Relaxed point defects in LiAlSi2As4 (P-42c)

Each is one defect in a periodic cell, named by the atoms that it adds and removes. Nearby atoms may have rearranged, and its site needn't be the most stable one. Unless it was free, the lattice is the bulk crystal's, which may come from another functional.

Li in place of one As atom (Al8As31Li9Si16, charge -1, atomic moments summing to 0.4 μB), loosely relaxed in r2SCAN:
64
Lattice="-11.2604 0 0 0 -11.2604 0 -5.6302 -5.6302 10.9059" pbc="T T T"
Si -2.774 -8.473 0.041
Al -11.195 -5.696 0.042
Si -8.42 -2.814 0.025
Si -8.33 -8.585 0.059
Al -11.285 -0.111 0.169
Li -10.817 -8.761 0.293
As -4.21 -9.808 1.404
As -6.971 -7.088 1.355
As -9.829 -4.176 1.416
As -4.281 -4.14 1.391
As -1.462 -1.57 1.424
As -7.104 -1.372 1.42
As -1.252 -7.271 1.461
Li -9.044 -10.554 2.143
Li -2.755 -5.668 2.647
Si -5.619 -8.433 2.719
Si -5.663 -2.756 2.723
Li -2.797 -11.276 2.758
Si -11.133 -8.811 2.839
Li -8.445 -5.718 2.764
Si -11.251 -2.841 2.756
As -7.132 -9.809 3.942
As -9.846 -12.632 3.973
As -7.036 -4.149 4.044
As -4.243 -12.717 4.086
As -9.921 -7.167 4.096
As -4.219 -7.084 4.062
As -12.662 -4.185 4.1
As -12.764 -9.801 4.19
Si -8.45 -14.036 5.39
Al -5.693 -11.231 5.412
Si -8.442 -8.444 5.438
Al -5.621 -5.615 5.443
Si -2.824 -14.081 5.471
Al -11.289 -11.279 5.462
Si -2.876 -8.43 5.514
Al -11.264 -5.667 5.484
As -7.089 -12.68 6.819
As -9.768 -9.886 6.835
As -7.067 -7.048 6.827
As -9.768 -4.216 6.801
As -12.749 -12.67 6.862
As -4.254 -9.825 6.874
As -12.755 -7.046 6.873
As -4.154 -4.238 6.863
Li -11.168 -14.018 8.143
Si -8.418 -5.631 8.145
Li -5.607 -14.052 8.21
Si -8.414 -11.282 8.177
Si -14.107 -11.23 8.153
Li -11.233 -8.454 8.174
Si -14.026 -5.603 8.222
Li -5.644 -8.39 8.312
As -12.578 -15.47 9.429
As -12.727 -9.851 9.506
As -9.751 -7.044 9.511
As -7.047 -15.546 9.584
As -15.31 -12.678 9.554
As -9.735 -12.658 9.554
As -7.073 -9.922 9.57
As -15.378 -6.974 9.596
Al -11.248 -11.258 10.894
Si -8.456 -8.507 10.905
Al -11.231 -5.643 10.889

Li in place of one Al atom (Al7As32Li9Si16, charge -2), relaxed in r2SCAN:
64
Lattice="-11.2604 0 0 0 -11.2604 0 -5.6302 -5.6302 10.9059" pbc="T T T"
Li -11.253 -11.26 0.045
Al -5.63 -11.26 0.015
Si -8.45 -8.45 0.044
Si -2.818 -2.816 0.039
As -9.868 -9.755 1.327
As -1.399 -1.501 1.317
As -4.217 -9.785 1.392
As -7.008 -7.088 1.381
As -1.404 -7.091 1.366
As -9.858 -4.167 1.369
As -4.248 -4.176 1.387
As -7.041 -1.481 1.382
Li -2.774 -11.296 2.7
Li -8.473 -11.223 2.694
Si -11.196 -8.422 2.681
Si -5.624 -8.446 2.725
Li -8.428 -5.617 2.72
Li -2.82 -5.642 2.724
Si -11.327 -2.83 2.675
Si -5.635 -2.815 2.723
As -9.892 -12.74 4.018
As -12.634 -9.764 4.026
As -4.231 -12.729 4.07
As -7.037 -9.783 4.074
As -9.852 -7.062 4.076
As -4.239 -7.094 4.082
As -12.672 -4.183 4.078
As -7.029 -4.155 4.085
Al -11.264 -11.259 5.416
Si -14.048 -8.444 5.44
Si -8.475 -2.808 5.438
Al -5.634 -11.26 5.456
Si -8.439 -8.416 5.46
Al -11.263 -5.628 5.463
Al -5.634 -5.629 5.488
Si -2.819 -2.836 5.46
As -12.728 -12.658 6.818
As -7.107 -12.675 6.83
As -9.788 -9.867 6.812
As -4.152 -9.854 6.826
As -12.711 -7.042 6.835
As -9.808 -4.222 6.835
As -7.113 -7.013 6.878
As -4.143 -4.251 6.871
Li -11.269 -14.07 8.188
Li -5.667 -14.116 8.221
Si -14.074 -11.265 8.174
Si -8.449 -11.267 8.171
Li -11.255 -8.469 8.183
Li -5.593 -8.424 8.219
Si -14.068 -5.688 8.225
Si -8.453 -5.578 8.226
As -12.726 -15.486 9.532
As -15.414 -12.667 9.507
As -9.805 -12.646 9.52
As -12.724 -9.88 9.521
As -7.119 -9.857 9.509
As -9.811 -7.037 9.523
As -7.111 -15.521 9.585
As -15.418 -7.002 9.576
Si -8.431 -14.093 10.857
Al -11.259 -11.26 10.904
Al -5.63 -11.259 10.887
Si -14.097 -8.436 10.851

Al in place of one As atom (Al9As31Li8Si16, charge -1, atomic moments summing to 0.3 μB), relaxed in r2SCAN:
64
Lattice="-11.2604 0 0 0 -11.2604 0 -5.6302 -5.6302 10.9059" pbc="T T T"
Si -2.765 -8.471 0.008
Si -8.383 -8.447 0.021
Al -11.216 -0.104 0.051
As -6.969 -7.054 1.348
As -7.018 -1.488 1.321
Al -9.88 -9.764 1.389
As -4.22 -9.793 1.385
As -1.375 -7.12 1.401
As -9.85 -4.172 1.375
As -4.224 -4.184 1.384
As -1.433 -1.53 1.362
Li -2.762 -11.247 2.724
Si -5.617 -8.411 2.703
Li -8.438 -5.662 2.719
Li -2.793 -5.648 2.718
Si -11.278 -2.837 2.713
Si -5.635 -2.817 2.691
Li -8.332 -11.416 2.811
Si -11.248 -8.448 2.838
As -4.246 -12.705 4.027
As -7.07 -9.736 4.024
As -7.052 -4.142 4.045
As -9.906 -12.717 4.059
As -12.719 -9.727 4.13
As -4.243 -7.068 4.073
As -9.897 -7.023 4.134
As -12.677 -4.162 4.082
Si -8.467 -14.066 5.444
Si -2.838 -14.056 5.439
Al -11.3 -11.231 5.445
Al -5.659 -11.233 5.409
Al -5.652 -5.602 5.448
Si -8.463 -8.4 5.451
Si -2.866 -8.415 5.491
Al -11.284 -5.585 5.519
As -12.751 -12.65 6.819
As -7.091 -12.663 6.806
As -9.782 -9.863 6.824
As -4.204 -9.858 6.834
As -7.102 -7.02 6.837
As -4.175 -4.212 6.838
As -12.76 -7.013 6.857
As -9.787 -4.203 6.871
Li -5.648 -14.074 8.214
Li -11.259 -14.036 8.165
Si -14.102 -11.254 8.157
Si -8.429 -11.273 8.16
Li -5.673 -8.468 8.173
Li -11.266 -8.443 8.159
Si -14.085 -5.615 8.2
Si -8.445 -5.628 8.188
As -12.688 -15.478 9.475
As -15.383 -12.669 9.512
As -9.753 -12.68 9.511
As -12.721 -9.874 9.488
As -7.094 -9.891 9.526
As -15.428 -7.083 9.465
As -9.788 -7.053 9.511
As -7.068 -15.556 9.551
Al -16.867 -11.305 10.903
Al -11.216 -11.259 10.873
Si -14.076 -8.468 10.863
Si -8.455 -8.492 10.901
Al -11.245 -5.62 10.871

Al in place of one Li atom (Al9As32Li7Si16, charge +2), loosely relaxed in r2SCAN:
64
Lattice="-11.2604 0 0 0 -11.2604 0 -5.6302 -5.6302 10.9059" pbc="T T T"
Al -11.259 -5.63 0.008
Al -5.635 -5.624 0.013
As -9.885 -9.801 1.362
As -4.204 -9.804 1.375
As -7.042 -7.108 1.384
As -1.38 -7.123 1.38
As -9.847 -4.159 1.389
As -4.248 -4.144 1.394
As -7.006 -1.466 1.36
As -1.427 -1.464 1.371
Al -8.44 -11.263 2.721
Li -2.808 -11.262 2.729
Si -5.619 -8.458 2.674
Li -8.437 -5.63 2.73
Li -2.807 -5.639 2.747
Si -11.27 -2.807 2.674
Si -11.277 -8.447 2.772
Si -5.61 -2.814 2.779
As -9.88 -12.711 4.087
As -4.206 -12.715 4.075
As -12.687 -9.795 4.074
As -7.012 -9.806 4.091
As -9.855 -7.095 4.058
As -4.265 -7.125 4.059
As -7.039 -4.156 4.066
As -12.635 -4.129 4.06
Al -11.262 -5.624 5.444
Al -5.636 -5.64 5.446
Si -14.055 -14.073 5.455
Si -8.398 -14.084 5.483
Al -5.598 -11.31 5.497
Al -11.299 -11.215 5.493
Si -8.492 -8.434 5.479
Si -2.833 -8.444 5.455
As -12.734 -7.033 6.817
As -7.096 -7.047 6.832
As -9.794 -4.221 6.825
As -4.155 -4.233 6.811
As -12.719 -12.671 6.857
As -7.094 -12.667 6.869
As -9.794 -9.863 6.857
As -4.168 -9.856 6.851
Li -11.241 -14.077 8.193
Li -5.61 -14.1 8.176
Si -14.075 -11.263 8.189
Si -8.447 -11.264 8.201
Li -5.647 -8.464 8.192
Li -11.281 -8.445 8.17
Si -14.076 -5.634 8.151
Si -8.45 -5.637 8.165
As -12.733 -15.493 9.495
As -7.103 -15.486 9.501
As -15.434 -12.668 9.521
As -9.799 -12.656 9.534
As -7.108 -9.861 9.537
As -12.729 -9.849 9.528
As -15.433 -7.025 9.491
As -9.809 -7.04 9.5
Al -11.227 -16.846 10.865
Si -14.038 -14.067 10.872
Si -8.439 -14.078 10.897
Si -14.124 -8.455 10.872
Si -8.465 -8.45 10.899
Al -5.672 -5.673 10.864

Si in place of one Li atom (Al8As32Li7Si17, charge +3), loosely relaxed in r2SCAN:
64
Lattice="-11.2604 0 0 0 -11.2604 0 -5.6302 -5.6302 10.9059" pbc="T T T"
Al -11.255 -5.634 0.007
Al -5.64 -5.618 0.014
As -9.868 -9.835 1.39
As -4.188 -9.81 1.366
As -7.049 -7.107 1.381
As -1.349 -7.15 1.38
As -9.842 -4.157 1.384
As -4.274 -4.12 1.398
As -1.442 -1.457 1.363
As -7.024 -1.435 1.388
Si -5.624 -8.473 2.633
Si -11.267 -2.792 2.637
Si -8.437 -11.262 2.721
Li -2.809 -11.262 2.728
Li -8.437 -5.628 2.728
Si -11.276 -8.457 2.81
Li -2.805 -5.646 2.764
Si -5.609 -2.804 2.818
As -9.859 -12.677 4.06
As -4.19 -12.709 4.083
As -12.703 -9.8 4.079
As -7.028 -9.841 4.066
As -4.302 -7.158 4.058
As -9.848 -7.093 4.059
As -7.044 -4.157 4.069
As -12.602 -4.099 4.058
Al -11.257 -5.618 5.441
Al -5.641 -5.646 5.446
Si -14.041 -14.07 5.456
Si -8.371 -14.082 5.494
Al -5.59 -11.338 5.51
Al -11.305 -11.189 5.5
Si -8.518 -8.437 5.487
Si -2.846 -8.446 5.456
As -7.097 -7.06 6.828
As -12.74 -7.03 6.8
As -9.795 -4.21 6.823
As -4.149 -4.235 6.794
As -12.704 -12.672 6.858
As -7.092 -12.666 6.887
As -9.797 -9.864 6.871
As -4.18 -9.854 6.853
Si -14.077 -5.633 8.137
Li -11.231 -14.07 8.202
Li -5.597 -14.11 8.167
Si -14.074 -11.262 8.19
Si -8.447 -11.262 8.214
Li -5.657 -8.471 8.2
Li -11.293 -8.437 8.159
Si -8.451 -5.638 8.165
As -12.732 -15.495 9.481
As -7.093 -15.483 9.498
As -15.434 -12.678 9.523
As -9.796 -12.652 9.547
As -12.728 -9.837 9.531
As -15.435 -7.022 9.476
As -9.824 -7.042 9.499
As -7.112 -9.861 9.55
Al -11.222 -16.822 10.857
Si -14.014 -14.072 10.864
Si -8.43 -14.077 10.893
Si -14.149 -8.451 10.862
Si -8.477 -8.448 10.898
Al -5.68 -5.697 10.853

Si in place of one Al atom (Al15As64Li16Si33, charge +1), relaxed in r2SCAN:
128
Lattice="0 11.2604 -10.9059 11.2604 0 -10.9059 -11.2604 0 -10.9059" pbc="T T T"
As 1.42 9.804 -28.621
Si -2.819 8.455 -27.254
Si 2.834 8.446 -27.244
As 1.47 7.039 -25.877
As -1.472 9.855 -25.866
As 4.171 9.865 -25.862
Si -2.812 5.633 -24.537
Li -5.631 8.449 -24.538
Li 0 8.441 -24.524
Li 5.632 8.437 -24.525
As 1.461 4.235 -23.2
As -1.471 7.028 -23.191
As 4.158 7.026 -23.193
As -4.161 9.856 -23.2
As 1.466 9.861 -23.196
As 7.1 9.867 -23.198
Si -2.814 2.81 -21.78
Al -5.631 5.63 -21.807
Al 0.004 5.64 -21.803
Al 5.63 5.63 -21.805
Si -8.447 8.45 -21.781
Si -2.815 8.448 -21.808
Si 2.812 8.447 -21.812
Al -5.621 11.256 -21.811
As 1.369 1.411 -20.429
As 4.208 4.146 -20.425
As -1.4 4.157 -20.426
As -4.23 7.102 -20.427
As 1.408 7.1 -20.423
As 7.053 7.115 -20.423
As -7.027 9.794 -20.423
As -1.404 9.792 -20.429
As 4.229 9.789 -20.432
As 9.892 9.847 -20.429
Li -2.826 0.017 -19.066
Si -5.634 2.82 -19.075
Si -0.043 2.794 -19.071
Li -8.437 5.631 -19.081
Li -2.818 5.629 -19.082
Li 2.813 5.626 -19.074
Li 8.452 5.634 -19.073
Si -5.628 8.443 -19.075
Si -0.001 8.447 -19.093
Si 5.63 8.45 -19.086
Si -11.219 8.467 -19.068
Li -8.429 11.243 -19.065
As 1.403 4.129 -17.762
As -1.395 7.093 -17.758
As 9.856 7.133 -17.76
As 1.403 9.79 -17.757
As -1.419 1.458 -17.715
As 4.238 1.468 -17.736
As -4.227 4.164 -17.742
As 7.027 4.164 -17.748
As -7.033 7.099 -17.74
As 4.231 7.1 -17.747
As -4.222 9.793 -17.746
As 7.022 9.795 -17.737
Si -8.447 2.833 -16.371
Al -11.253 5.647 -16.369
Al -5.629 5.631 -16.354
Al -0.006 5.617 -16.37
Al 5.63 5.632 -16.358
Si -2.814 8.43 -16.371
Si 2.808 8.443 -16.367
Al -5.644 0.007 -16.344
Al 0 0.001 -16.331
Si -2.833 2.816 -16.339
Si 2.819 2.809 -16.348
Al -5.616 11.255 -16.344
As -4.17 1.397 -14.958
As 1.473 1.407 -14.963
As 7.13 1.406 -14.959
As -7.097 4.225 -14.974
As -1.468 4.223 -14.971
As 4.162 4.232 -14.972
As 9.793 4.24 -14.983
As -4.16 7.036 -14.975
As 1.469 7.024 -14.985
As 7.1 7.031 -14.974
As -1.456 9.841 -14.998
As 4.131 9.856 -14.957
Si -8.466 0.041 -13.646
Si -2.815 0.002 -13.623
Si 2.814 0.002 -13.623
Li -11.248 2.825 -13.638
Li -5.631 2.818 -13.618
Li 0.001 2.815 -13.618
Li 5.632 2.809 -13.632
Si -8.442 5.631 -13.638
Si -2.817 5.631 -13.638
Si 2.81 5.63 -13.632
Li -0.011 8.432 -13.639
Si -2.796 11.221 -13.646
As -7.103 1.395 -12.291
As -1.468 1.401 -12.289
As 4.16 1.407 -12.293
As 9.845 1.367 -12.285
As -4.159 4.236 -12.289
As 1.469 4.234 -12.287
As 7.111 4.213 -12.298
As -1.461 7.027 -12.293
As 4.148 7.049 -12.297
As 1.414 9.894 -12.284
Al -0.001 0.001 -10.901
Al 5.618 0.006 -10.906
Si 11.259 0 -10.903
Si -8.454 2.81 -10.933
Si -2.814 2.815 -10.907
Si 2.813 2.815 -10.902
Al -0.005 5.621 -10.896
Si -2.809 8.452 -10.934
As -4.23 1.471 -9.524
As 1.403 1.469 -9.521
As 7.026 1.466 -9.515
As -1.409 4.16 -9.519
As 4.229 4.158 -9.522
As 1.4 7.102 -9.517
Li -2.815 0.001 -8.18
Li 2.82 0 -8.18
Si -5.631 2.813 -8.181
Si -0.001 2.816 -8.187
As 1.394 4.171 -6.853
As -1.405 1.474 -6.849
As 4.222 1.47 -6.839
Al 0 0.002 -5.475
Si -2.809 2.821 -5.46
As 1.457 1.42 -4.094

Al in place of one Si atom (Al17As64Li16Si31, charge -1), relaxed in r2SCAN:
128
Lattice="0 11.2604 -10.9059 11.2604 0 -10.9059 -11.2604 0 -10.9059" pbc="T T T"
Al -0.001 11.256 -32.685
Si -0.002 8.449 -29.991
As 1.406 9.801 -28.661
Si -2.815 8.446 -27.261
Si 2.81 8.458 -27.272
Al 0.004 5.634 -27.249
Al -5.633 11.258 -27.249
As 1.477 7.057 -25.896
As -1.468 9.861 -25.879
As 4.165 9.868 -25.891
Li 0.012 2.816 -24.522
Si -2.809 5.633 -24.537
Si 2.781 5.65 -24.535
Li -5.626 8.443 -24.529
Li -0.002 8.442 -24.529
Li 5.624 8.444 -24.535
Si -8.412 11.243 -24.535
As 1.435 4.283 -23.233
As -1.479 7.038 -23.188
As 4.162 7.029 -23.196
As -4.153 9.854 -23.189
As 1.471 9.861 -23.196
As 7.095 9.859 -23.201
Si -2.808 2.818 -21.812
Al 2.813 2.816 -21.808
Al -5.628 5.63 -21.81
Al -0.002 5.627 -21.836
Al 5.63 5.635 -21.779
Si -2.816 8.446 -21.814
Si 2.819 8.437 -21.81
Si -8.45 8.455 -21.811
Al 5.63 11.258 -21.807
As 1.348 1.434 -20.392
As -1.401 4.159 -20.429
As 4.281 4.195 -20.394
As -4.225 7.097 -20.425
As 1.4 7.092 -20.432
As 7.042 7.114 -20.432
As -7.03 9.798 -20.434
As -1.405 9.792 -20.427
As 4.226 9.791 -20.424
As 9.848 9.776 -20.434
Li 2.814 0.011 -19.083
Si -5.63 2.814 -19.08
Si -0.02 2.779 -19.087
Si 5.649 2.853 -19.088
Li -8.443 5.629 -19.073
Li -2.813 5.623 -19.079
Li 2.821 5.62 -19.083
Li 8.449 5.635 -19.081
Si -5.633 8.45 -19.095
Si 0.002 8.442 -19.095
Si 5.631 8.443 -19.085
Li 8.447 11.255 -19.082
As 4.241 1.487 -17.761
As 1.387 4.147 -17.762
As 4.224 7.092 -17.754
As -1.429 1.475 -17.727
As -4.237 4.165 -17.735
As 7.058 4.157 -17.729
As -7.029 7.109 -17.746
As -1.4 7.101 -17.746
As 9.864 7.099 -17.74
As -4.232 9.793 -17.748
As 1.398 9.783 -17.747
As 7.027 9.794 -17.742
Al -0.005 0.004 -16.368
Al 5.63 0.017 -16.368
Si 2.815 2.817 -16.375
Al -0.001 5.616 -16.368
Al 5.636 5.628 -16.368
Si -2.816 8.447 -16.359
Si 2.82 8.435 -16.366
Si -8.446 2.816 -16.338
Si -2.826 2.811 -16.346
Si 8.457 2.822 -16.346
Al -5.645 5.632 -16.349
As -4.171 1.41 -14.961
As 1.472 1.404 -14.984
As 7.108 1.4 -14.974
As -7.113 4.242 -14.959
As -1.477 4.232 -14.972
As 4.16 4.228 -14.983
As 9.804 4.22 -14.959
As -4.16 7.033 -14.975
As 1.466 7.024 -14.986
As 7.1 7.03 -14.975
As 4.155 9.834 -14.988
As -1.469 9.86 -14.973
Si -2.822 -0.001 -13.631
Si 2.813 0 -13.638
Si 8.448 0.002 -13.625
Li -5.642 2.81 -13.618
Li 0 2.813 -13.632
Li 5.631 2.813 -13.632
Si -2.82 5.63 -13.625
Si 2.816 5.632 -13.638
Li 0.007 8.442 -13.629
As -7.068 1.349 -12.326
As -1.47 1.401 -12.295
As 4.16 1.399 -12.292
As 9.798 1.394 -12.286
As -4.17 4.238 -12.287
As 1.468 4.233 -12.294
As 7.099 4.231 -12.296
As -1.467 7.032 -12.293
As 4.158 7.031 -12.289
As 1.466 9.863 -12.292
Al -5.63 0.003 -10.93
Al -0.004 -0.001 -10.905
Si -2.825 2.812 -10.907
Si 2.814 2.816 -10.905
Al -0.002 5.633 -10.901
Si -2.816 8.446 -10.907
As -4.23 1.47 -9.522
As 1.4 1.47 -9.519
As 7.033 1.471 -9.523
As -1.403 4.158 -9.524
As 4.229 4.159 -9.52
As 1.403 7.099 -9.517
Li -2.813 0.006 -8.174
Li 2.817 0.001 -8.167
Si -0.003 2.817 -8.173
As -1.395 1.466 -6.828
As 4.229 1.472 -6.828
As 1.4 4.16 -6.83
Al 0.015 0 -5.443
As 1.484 1.389 -4.054
